Relaxed crystal structures

NaCoS2 (P-3m1), relaxed in r2SCAN+rVV10:
{"group": "P-3m1", "cell": {"a": 3.413, "c": 6.321}, "sites": [["Na", "1a", 0, 0, 0], ["Co", "1b", 0, 0, 0.5], ["S", "2d", "1/3", "2/3", 0.3168]]}

LiSnS2 (P-3m1), relaxed in r2SCAN+rVV10:
{"group": "P-3m1", "cell": {"a": 3.733, "c": 6.436}, "sites": [["Li", "1a", 0, 0, 0], ["Sn", "1b", 0, 0, 0.5], ["S", "2d", "1/3", "2/3", 0.2448]]}

RbYS2 (P-3m1), relaxed in r2SCAN+rVV10:
{"group": "P-3m1", "cell": {"a": 4.016, "c": 7.81}, "sites": [["Rb", "1a", 0, 0, 0], ["Y", "1b", 0, 0, 0.5], ["S", "2d", "1/3", "2/3", 0.3076]]}

TlScTe2 (P-3m1), relaxed in r2SCAN+rVV10:
{"group": "P-3m1", "cell": {"a": 4.205, "c": 8.241}, "sites": [["Tl", "1a", 0, 0, 0], ["Sc", "1b", 0, 0, 0.5], ["Te", "2d", "1/3", "2/3", 0.2986]]}

TlZrSe2 (P-3m1), relaxed in r2SCAN+rVV10:
{"group": "P-3m1", "cell": {"a": 3.752, "c": 8.364}, "sites": [["Tl", "1a", 0, 0, 0], ["Zr", "1b", 0, 0, 0.5], ["Se", "2d", "1/3", "2/3", 0.3053]]}

TlLuTe2 (P-3m1), relaxed in r2SCAN+rVV10:
{"group": "P-3m1", "cell": {"a": 4.321, "c": 8.281}, "sites": [["Tl", "1a", 0, 0, 0], ["Lu", "1b", 0, 0, 0.5], ["Te", "2d", "1/3", "2/3", 0.2925]]}

CsLuTe2 (P-3m1), relaxed in r2SCAN+rVV10:
{"group": "P-3m1", "cell": {"a": 4.403, "c": 8.988}, "sites": [["Cs", "1a", 0, 0, 0], ["Lu", "1b", 0, 0, 0.5], ["Te", "2d", "1/3", "2/3", 0.3131]]}
